Relaxed structures from a DFT study of interstitial Li at the threading edge (a-type) dislocation in GaN (P63mc)

They can include metastable forms and reference structures, such as a clean host or a free molecule. Learned potentials proposed many of the starting structures, and made any amorphous part.

The defect in the dipole's cell (Ga340LiN340, charge -1), relaxed in r2SCAN:
681
Lattice="27.1054 0 -0.0001 1.511 27.6512 -0.0001 0 0 10.3674" pbc="T T T"
Ga 19.521 1.545 0.001
Ga 16.19 1.607 0.001
Ga 22.859 1.598 0.001
Ga 12.819 1.772 0.002
Ga 26.249 1.759 0.002
Ga 2.557 1.944 0.003
Ga 9.425 1.954 0.003
Ga 5.995 2.13 0
Ga 17.884 4.289 0
Ga 21.161 4.277 0
Ga 4.121 4.739 0.004
Ga 7.867 4.757 0.004
Ga 19.523 7.014 -0.001
Ga 16.337 7.074 -0.001
Ga 10.044 7.401 -0.001
Ga 17.976 9.81 0
Ga 21.073 9.779 -0.001
Ga 14.91 9.938 0.002
Ga 24.162 9.854 0.001
Ga 27.195 10.041 0.002
Ga 11.896 10.128 0.003
Ga 8.969 10.413 -0.001
Ga 16.49 12.683 -0.001
Ga 13.5 12.892 0
Ga 10.526 13.12 0.003
Ga 4.452 13.262 0.001
Ga 7.514 13.283 0.003
Ga 12.073 15.859 0.003
Ga 2.901 15.97 0.002
Ga 9.044 16.011 0.005
Ga 5.971 16.052 0.004
Ga 13.668 18.605 0.002
Ga 1.301 18.684 0.001
Ga 10.607 18.746 0.006
Ga 4.392 18.795 0.005
Ga 7.506 18.815 0.006
Ga 15.398 21.316 0.009
Ga 26.673 21.365 0.009
Ga 2.721 21.502 0.004
Ga 9.098 21.549 0.005
Ga 12.269 21.46 0.005
Ga 5.909 21.565 0.005
Ga 21.034 23.692 0.012
Ga 17.497 23.902 0.004
Ga 24.577 23.925 0.004
Ga 14.114 24.099 0.003
Ga 27.979 24.125 0.003
Ga 10.793 24.241 0.003
Ga 4.211 24.258 0.003
Ga 7.506 24.297 0.003
Ga 19.341 26.48 0.001
Ga 22.725 26.483 0.001
Ga 15.932 26.665 0.004
Ga 26.149 26.672 0.004
Ga 2.452 26.857 0.004
Ga 12.545 26.851 0.004
Ga 5.838 27.006 0.002
Ga 9.172 27.004 0.002
N 17.977 9.815 1.946
N 21.077 9.78 1.944
N 14.906 9.95 1.949
N 24.169 9.858 1.944
N 11.878 10.141 1.948
N 27.211 10.05 1.944
N 3.036 10.374 1.927
N 8.943 10.416 1.928
N 5.989 10.648 1.904
N 19.525 12.562 1.932
N 22.573 12.583 1.931
N 16.499 12.699 1.941
N 25.585 12.771 1.938
N 13.506 12.911 1.946
N 1.438 13.063 1.938
N 10.531 13.132 1.942
N 4.439 13.29 1.933
N 7.527 13.311 1.934
N 21.037 15.294 1.9
N 18.039 15.423 1.927
N 24.029 15.467 1.926
N 15.075 15.679 1.941
N 26.981 15.779 1.937
N 12.081 15.876 1.945
N 2.892 15.987 1.941
N 9.055 16.029 1.944
N 5.972 16.066 1.944
N 19.569 18.097 1.897
N 22.49 18.116 1.894
N 16.675 18.437 1.927
N 25.381 18.497 1.924
N 13.667 18.622 1.946
N 1.301 18.697 1.943
N 4.392 18.803 1.949
N 10.613 18.759 1.949
N 18.516 21.153 1.94
N 23.536 21.177 1.939
N 19.521 1.525 1.966
N 16.193 1.584 1.968
N 22.857 1.572 1.967
N 12.816 1.749 1.968
N 26.252 1.731 1.967
N 2.562 1.919 1.97
N 9.42 1.932 1.97
N 5.995 2.096 1.977
N 17.883 4.275 1.962
N 21.163 4.262 1.962
N 24.47 4.335 1.963
N 14.589 4.369 1.964
N 0.729 4.498 1.966
N 11.243 4.536 1.967
N 4.168 4.711 1.975
N 7.818 4.73 1.976
N 19.524 7.008 1.955
N 22.732 7.03 1.955
N 16.324 7.072 1.956
N 25.953 7.144 1.956
N 13.122 7.209 1.958
N 2.092 7.36 1.955
N 9.893 7.412 1.957
N 5.212 7.796 1.955
N 6.78 7.806 1.956
N 7.51 18.823 1.95
N 15.435 21.31 1.963
N 26.635 21.354 1.961
N 2.71 21.494 1.957
N 9.103 21.546 1.958
N 12.282 21.458 1.958
N 5.908 21.56 1.957
N 21.031 23.62 1.98
N 17.485 23.889 1.969
N 24.586 23.906 1.968
N 14.113 24.075 1.964
N 27.98 24.095 1.963
N 4.211 24.237 1.963
N 10.796 24.223 1.964
N 7.507 24.281 1.964
N 19.348 26.451 1.973
N 22.717 26.451 1.973
N 15.931 26.64 1.969
N 26.15 26.642 1.968
N 2.452 26.826 1.967
N 12.546 26.825 1.967
N 5.834 26.98 1.969
N 9.176 26.98 1.969
Ga 19.889 19.931 2.424
Ga 22.167 19.95 2.424
Ga 17.851 0.662 2.593
Ga 21.192 0.661 2.593
Ga 14.47 0.826 2.596
Ga 24.587 0.825 2.596
Ga 0.891 1.008 2.597
Ga 11.082 1.01 2.597
Ga 4.309 1.18 2.595
Ga 7.679 1.181 2.595
Ga 16.22 3.433 2.594
Ga 19.521 3.374 2.594
Ga 22.829 3.419 2.594
Ga 12.883 3.589 2.595
Ga 26.184 3.567 2.595
Ga 2.482 3.757 2.6
Ga 9.499 3.773 2.6
Ga 5.995 3.973 2.6
Ga 17.91 6.12 2.594
Ga 21.134 6.105 2.593
Ga 14.689 6.215 2.594
Ga 24.371 6.177 2.593
Ga 0.526 6.334 2.593
Ga 11.451 6.377 2.594
Ga 3.817 6.534 2.595
Ga 8.176 6.555 2.597
Ga 19.52 8.85 2.594
Ga 16.404 8.916 2.596
Ga 22.648 8.871 2.594
Ga 25.754 8.982 2.596
Ga 13.325 9.055 2.598
Ga 1.699 9.187 2.599
Ga 10.292 9.245 2.6
Ga 4.611 9.553 2.593
Ga 7.378 9.569 2.593
Ga 21.057 11.614 2.589
Ga 17.981 11.652 2.592
Ga 24.129 11.694 2.591
Ga 14.945 11.796 2.595
Ga 27.151 11.895 2.593
Ga 11.946 11.995 2.595
Ga 3.007 12.196 2.594
Ga 8.973 12.238 2.596
Ga 5.988 12.405 2.595
Ga 19.514 14.386 2.58
Ga 22.572 14.407 2.579
Ga 16.496 14.538 2.59
Ga 25.584 14.607 2.588
Ga 13.522 14.762 2.592
Ga 1.44 14.897 2.591
Ga 10.527 14.965 2.595
Ga 4.448 15.095 2.597
Ga 7.507 15.116 2.598
Ga 21.036 17.094 2.553
Ga 18.05 17.251 2.572
Ga 24.019 17.295 2.571
Ga 15.121 17.53 2.586
Ga 26.945 17.619 2.585
Ga 12.105 17.715 2.594
Ga 2.869 17.811 2.595
Ga 5.955 17.888 2.597
Ga 9.048 17.853 2.597
Ga 16.929 20.254 2.598
Ga 25.134 20.307 2.597
Ga 1.154 20.519 2.597
Ga 13.819 20.452 2.597
Ga 4.324 20.63 2.596
Ga 10.673 20.588 2.596
Ga 7.503 20.651 2.596
Ga 19.125 22.896 2.586
Ga 22.94 22.917 2.586
Ga 15.737 23.122 2.589
Ga 26.342 23.162 2.59
Ga 2.577 23.319 2.592
Ga 12.417 23.286 2.592
Ga 5.869 23.392 2.593
Ga 9.138 23.379 2.593
Ga 21.032 25.524 2.592
Ga 17.59 25.714 2.596
Ga 24.482 25.728 2.596
Ga 14.196 25.902 2.596
Ga 27.895 25.92 2.596
Ga 4.173 26.073 2.594
Ga 7.506 26.121 2.594
Ga 10.831 26.061 2.594
N 17.913 6.123 4.547
N 21.128 6.111 4.547
N 14.712 6.214 4.547
N 24.347 6.181 4.546
N 0.446 6.325 4.543
N 11.535 6.364 4.545
N 3.561 6.492 4.524
N 8.438 6.512 4.525
N 19.517 8.842 4.538
N 16.405 8.904 4.539
N 22.642 8.862 4.538
N 13.342 9.038 4.54
N 25.74 8.969 4.537
N 1.662 9.166 4.534
N 10.333 9.221 4.536
N 4.539 9.537 4.505
N 7.453 9.553 4.506
N 17.969 11.632 4.531
N 21.056 11.596 4.529
N 24.139 11.675 4.529
N 14.937 11.778 4.536
N 27.158 11.879 4.533
N 11.941 11.973 4.538
N 3.005 12.189 4.525
N 8.978 12.23 4.528
N 5.99 12.368 4.515
N 19.501 14.353 4.513
N 22.587 14.375 4.512
N 16.489 14.524 4.528
N 25.593 14.596 4.526
N 13.512 14.741 4.537
N 1.449 14.885 4.531
N 10.519 14.952 4.536
N 4.456 15.078 4.531
N 7.5 15.099 4.532
N 21.038 17.019 4.471
N 18.075 17.247 4.502
N 23.998 17.293 4.501
N 15.135 17.513 4.533
N 26.933 17.608 4.53
N 12.109 17.703 4.541
N 2.866 17.802 4.538
N 9.045 17.843 4.541
N 5.952 17.881 4.54
N 20.239 19.868 4.461
N 21.82 19.881 4.461
N 17.1 20.245 4.546
N 24.967 20.301 4.545
N 28.205 20.519 4.55
N 4.307 20.633 4.549
N 10.688 20.588 4.55
N 7.502 20.654 4.549
N 17.846 0.69 4.561
N 21.196 0.691 4.561
N 14.47 0.85 4.559
N 24.586 0.853 4.559
N 0.889 1.037 4.561
N 11.083 1.034 4.561
N 4.314 1.213 4.565
N 7.675 1.212 4.565
N 16.219 3.45 4.555
N 19.52 3.39 4.555
N 22.828 3.439 4.555
N 12.89 3.603 4.556
N 26.176 3.587 4.556
N 2.469 3.771 4.563
N 9.513 3.784 4.564
N 5.996 4.033 4.576
N 13.877 20.448 4.551
N 19.198 22.935 4.557
N 22.869 22.957 4.557
N 15.767 23.134 4.557
N 26.314 23.177 4.556
N 2.567 23.336 4.555
N 12.427 23.298 4.556
N 5.866 23.405 4.554
N 9.14 23.391 4.554
N 21.032 25.568 4.569
N 17.598 25.736 4.564
N 24.474 25.754 4.563
N 14.2 25.924 4.56
N 27.891 25.946 4.559
N 4.175 26.099 4.56
N 7.505 26.142 4.559
N 10.828 26.085 4.56
Ga 4.884 7.715 5.09
Ga 7.111 7.73 5.091
Ga 19.521 1.545 5.184
Ga 16.191 1.606 5.185
Ga 22.858 1.598 5.185
Ga 12.821 1.769 5.186
Ga 26.247 1.755 5.186
Ga 2.555 1.94 5.186
Ga 9.427 1.951 5.186
Ga 5.995 2.128 5.184
Ga 17.884 4.289 5.183
Ga 21.161 4.277 5.183
Ga 14.595 4.383 5.182
Ga 24.462 4.353 5.182
Ga 0.708 4.511 5.181
Ga 11.265 4.545 5.181
Ga 4.121 4.739 5.187
Ga 7.867 4.755 5.188
Ga 19.523 7.014 5.183
Ga 22.718 7.037 5.182
Ga 16.337 7.075 5.183
Ga 25.907 7.148 5.181
Ga 13.169 7.209 5.181
Ga 1.944 7.354 5.182
Ga 10.044 7.401 5.183
Ga 17.975 9.811 5.184
Ga 21.073 9.779 5.183
Ga 14.913 9.944 5.185
Ga 24.163 9.856 5.185
Ga 27.192 10.046 5.185
Ga 11.897 10.129 5.187
Ga 3.011 10.375 5.182
Ga 8.969 10.414 5.183
Ga 5.99 10.574 5.171
Ga 19.52 12.554 5.181
Ga 22.578 12.576 5.181
Ga 16.498 12.696 5.182
Ga 25.587 12.769 5.182
Ga 13.502 12.896 5.185
Ga 1.443 13.057 5.183
Ga 10.527 13.122 5.187
Ga 4.451 13.264 5.185
Ga 7.514 13.284 5.186
Ga 21.038 15.273 5.176
Ga 18.054 15.43 5.175
Ga 24.017 15.476 5.174
Ga 15.078 15.664 5.182
Ga 26.981 15.769 5.182
Ga 12.079 15.861 5.188
Ga 2.896 15.972 5.187
Ga 9.046 16.012 5.189
Ga 5.969 16.054 5.188
Ga 19.649 18.107 5.156
Ga 22.413 18.127 5.157
Ga 16.727 18.411 5.188
Ga 25.332 18.474 5.188
Ga 13.694 18.602 5.189
Ga 1.277 18.681 5.188
Ga 10.619 18.746 5.19
Ga 4.381 18.795 5.189
Ga 7.506 18.815 5.19
Ga 18.844 21.095 5.18
Ga 23.215 21.12 5.178
Ga 15.554 21.287 5.18
Ga 26.52 21.335 5.18
Ga 2.669 21.493 5.186
Ga 9.111 21.546 5.188
Ga 12.323 21.451 5.186
Ga 5.897 21.562 5.187
Ga 21.032 23.679 5.192
Ga 17.52 23.884 5.193
Ga 24.552 23.905 5.193
Ga 14.134 24.079 5.187
Ga 27.958 24.104 5.187
Ga 4.203 24.25 5.186
Ga 10.802 24.233 5.187
Ga 7.506 24.292 5.187
Ga 19.345 26.48 5.185
Ga 22.72 26.482 5.185
Ga 15.938 26.658 5.189
Ga 26.143 26.664 5.189
Ga 2.446 26.848 5.187
Ga 12.55 26.843 5.187
Ga 5.836 27.001 5.186
Ga 9.174 26.999 5.186
N 17.883 4.275 7.146
N 21.163 4.262 7.145
N 24.47 4.335 7.146
N 14.589 4.37 7.147
N 0.729 4.498 7.149
N 19.524 7.009 7.138
N 22.732 7.03 7.138
N 16.324 7.072 7.14
N 25.953 7.144 7.14
N 13.122 7.21 7.142
N 2.092 7.36 7.138
N 9.893 7.412 7.14
N 5.212 7.796 7.138
N 6.78 7.806 7.139
N 17.977 9.816 7.129
N 21.077 9.781 7.127
N 24.169 9.859 7.128
N 14.906 9.95 7.132
N 11.878 10.141 7.132
N 27.211 10.051 7.127
N 3.036 10.374 7.11
N 8.943 10.416 7.112
N 5.989 10.649 7.088
N 19.525 12.564 7.116
N 22.573 12.585 7.115
N 16.5 12.701 7.122
N 25.584 12.773 7.12
N 13.506 12.911 7.129
N 1.438 13.064 7.121
N 10.531 13.132 7.125
N 4.439 13.29 7.116
N 7.527 13.311 7.117
N 21.036 15.299 7.097
N 18.041 15.428 7.104
N 24.027 15.472 7.103
N 15.076 15.681 7.125
N 26.981 15.78 7.122
N 12.082 15.877 7.129
N 2.891 15.988 7.125
N 9.056 16.029 7.128
N 5.972 16.067 7.127
N 19.57 18.113 7.056
N 22.488 18.132 7.057
N 16.678 18.436 7.121
N 25.378 18.495 7.119
N 13.67 18.621 7.129
N 1.299 18.696 7.127
N 4.391 18.803 7.132
N 7.51 18.822 7.133
N 10.614 18.758 7.133
N 18.568 21.142 7.088
N 23.485 21.166 7.086
N 15.45 21.31 7.119
N 26.621 21.353 7.118
N 2.705 21.494 7.134
N 9.104 21.546 7.138
N 12.288 21.457 7.134
N 5.907 21.56 7.138
N 14.115 24.072 7.147
N 27.977 24.093 7.146
N 4.21 24.236 7.146
N 10.796 24.222 7.147
N 7.507 24.28 7.147
N 2.451 26.825 7.15
N 19.521 1.525 7.15
N 16.193 1.584 7.152
N 22.857 1.572 7.151
N 12.817 1.748 7.151
N 26.252 1.73 7.15
N 2.562 1.918 7.153
N 9.42 1.932 7.154
N 5.995 2.096 7.16
N 11.243 4.536 7.151
N 4.168 4.711 7.158
N 7.818 4.73 7.159
N 21.031 23.622 7.173
N 17.492 23.88 7.157
N 24.58 23.898 7.156
N 19.348 26.452 7.157
N 22.717 26.452 7.157
N 15.933 26.639 7.152
N 26.149 26.64 7.152
N 12.546 26.824 7.15
N 5.834 26.98 7.152
N 9.177 26.979 7.153
Ga 21.036 17.115 7.737
Ga 17.851 0.661 7.777
Ga 21.192 0.661 7.777
Ga 14.471 0.825 7.779
Ga 24.587 0.823 7.779
Ga 0.89 1.008 7.78
Ga 11.083 1.01 7.78
Ga 4.309 1.18 7.778
Ga 7.679 1.181 7.778
Ga 16.22 3.433 7.778
Ga 19.521 3.374 7.777
Ga 22.829 3.419 7.777
Ga 12.883 3.588 7.779
Ga 26.184 3.567 7.778
Ga 2.482 3.757 7.783
Ga 9.499 3.773 7.783
Ga 5.995 3.973 7.784
Ga 17.91 6.12 7.777
Ga 21.134 6.106 7.777
Ga 14.689 6.215 7.778
Ga 24.371 6.177 7.777
Ga 0.526 6.334 7.777
Ga 11.451 6.377 7.777
Ga 3.817 6.534 7.779
Ga 8.176 6.555 7.78
Ga 16.404 8.916 7.779
Ga 19.52 8.85 7.777
Ga 22.648 8.871 7.778
Ga 25.754 8.983 7.78
Ga 13.325 9.055 7.781
Ga 1.699 9.187 7.782
Ga 10.292 9.245 7.783
Ga 4.611 9.553 7.777
Ga 7.378 9.569 7.777
Ga 21.057 11.615 7.773
Ga 17.981 11.653 7.775
Ga 24.129 11.696 7.775
Ga 14.946 11.797 7.778
Ga 27.151 11.896 7.776
Ga 11.946 11.995 7.779
Ga 3.007 12.196 7.778
Ga 8.973 12.238 7.779
Ga 5.988 12.405 7.779
Ga 19.511 14.389 7.766
Ga 22.575 14.411 7.766
Ga 16.499 14.54 7.772
Ga 25.581 14.61 7.77
Ga 13.522 14.763 7.776
Ga 1.439 14.897 7.776
Ga 10.527 14.965 7.779
Ga 4.448 15.096 7.781
Ga 7.507 15.116 7.781
Ga 18.063 17.257 7.766
Ga 24.006 17.3 7.767
Ga 15.121 17.53 7.777
Ga 26.945 17.619 7.777
Ga 12.106 17.716 7.779
Ga 2.869 17.811 7.779
Ga 5.955 17.888 7.78
Ga 9.048 17.853 7.78
Ga 19.887 19.924 7.786
Ga 22.17 19.944 7.785
Ga 16.945 20.265 7.762
Ga 25.118 20.318 7.761
Ga 1.146 20.522 7.768
Ga 13.828 20.455 7.768
Ga 4.322 20.63 7.774
Ga 10.675 20.589 7.774
Ga 7.503 20.652 7.776
Ga 19.136 22.876 7.785
Ga 22.93 22.898 7.784
Ga 15.738 23.117 7.772
Ga 26.342 23.156 7.772
Ga 2.577 23.318 7.774
Ga 12.418 23.284 7.774
Ga 5.869 23.391 7.776
Ga 9.139 23.378 7.776
Ga 21.032 25.519 7.77
Ga 17.592 25.709 7.776
Ga 24.48 25.723 7.776
Ga 14.197 25.901 7.777
Ga 27.895 25.919 7.777
Ga 4.173 26.072 7.777
Ga 7.506 26.121 7.777
Ga 10.831 26.061 7.777
N 17.847 0.688 9.745
N 21.196 0.69 9.745
N 14.468 0.855 9.743
N 24.588 0.859 9.742
N 0.892 1.043 9.744
N 11.081 1.039 9.744
N 4.315 1.217 9.748
N 7.674 1.216 9.748
N 16.22 3.45 9.739
N 19.52 3.39 9.739
N 22.827 3.439 9.739
N 12.89 3.605 9.74
N 26.176 3.589 9.739
N 2.47 3.773 9.747
N 9.512 3.786 9.747
N 17.914 6.123 9.731
N 21.127 6.11 9.73
N 14.712 6.214 9.731
N 24.346 6.18 9.729
N 0.446 6.325 9.727
N 11.534 6.364 9.728
N 3.561 6.492 9.707
N 8.438 6.512 9.709
N 19.517 8.841 9.722
N 16.405 8.902 9.723
N 22.642 8.861 9.721
N 13.34 9.035 9.723
N 25.739 8.967 9.72
N 1.664 9.163 9.717
N 10.332 9.22 9.72
N 4.54 9.536 9.689
N 7.453 9.552 9.69
N 17.97 11.63 9.715
N 21.056 11.595 9.712
N 24.138 11.673 9.714
N 14.931 11.769 9.719
N 27.165 11.87 9.716
N 11.938 11.97 9.722
N 3.007 12.186 9.709
N 8.977 12.229 9.711
N 5.99 12.366 9.699
N 19.501 14.356 9.699
N 22.587 14.378 9.698
N 16.47 14.5 9.709
N 25.613 14.571 9.708
N 13.502 14.735 9.72
N 1.458 14.878 9.714
N 10.515 14.949 9.72
N 4.46 15.075 9.714
N 7.5 15.096 9.715
N 21.037 17.064 9.66
N 18.012 17.188 9.69
N 24.06 17.234 9.69
N 15.096 17.501 9.718
N 26.97 17.596 9.715
N 12.09 17.698 9.724
N 2.884 17.797 9.721
N 9.039 17.84 9.724
N 5.957 17.878 9.723
N 19.58 19.806 9.66
N 22.484 19.832 9.658
N 16.813 20.264 9.707
N 25.25 20.323 9.705
N 1.195 20.523 9.723
N 13.778 20.451 9.725
N 4.337 20.632 9.728
N 10.656 20.588 9.729
N 7.501 20.653 9.73
N 15.731 23.15 9.744
N 26.35 23.195 9.742
N 2.583 23.344 9.739
N 12.411 23.305 9.74
N 5.87 23.409 9.738
N 9.135 23.394 9.738
N 17.59 25.747 9.744
N 24.483 25.766 9.743
N 14.191 25.938 9.741
N 27.9 25.961 9.741
N 4.179 26.106 9.742
N 7.505 26.146 9.742
N 10.825 26.091 9.743
N 5.996 4.035 9.76
N 19.15 22.914 9.758
N 22.921 22.941 9.756
N 21.032 25.564 9.75
Ga 4.885 7.714 10.273
Ga 7.111 7.729 10.275
Ga 21.038 15.299 10.343
Ga 19.577 18.097 10.334
Ga 22.483 18.122 10.332
Ga 16.689 18.413 10.346
Ga 25.368 18.477 10.345
Li 21.024 20.714 10.34
Ga 14.596 4.383 10.366
Ga 24.462 4.353 10.366
Ga 0.709 4.512 10.364
Ga 11.264 4.546 10.364
Ga 22.717 7.037 10.366
Ga 25.907 7.147 10.365
Ga 13.169 7.207 10.365
Ga 1.945 7.352 10.366
Ga 3.012 10.373 10.365
Ga 5.99 10.573 10.355
Ga 19.522 12.556 10.363
Ga 22.576 12.578 10.363
Ga 25.594 12.756 10.366
Ga 1.445 13.053 10.366
Ga 18.03 15.404 10.36
Ga 24.041 15.449 10.36
Ga 15.069 15.658 10.363
Ga 26.989 15.762 10.362
Ga 18.474 21.082 10.351
Ga 23.582 21.115 10.35
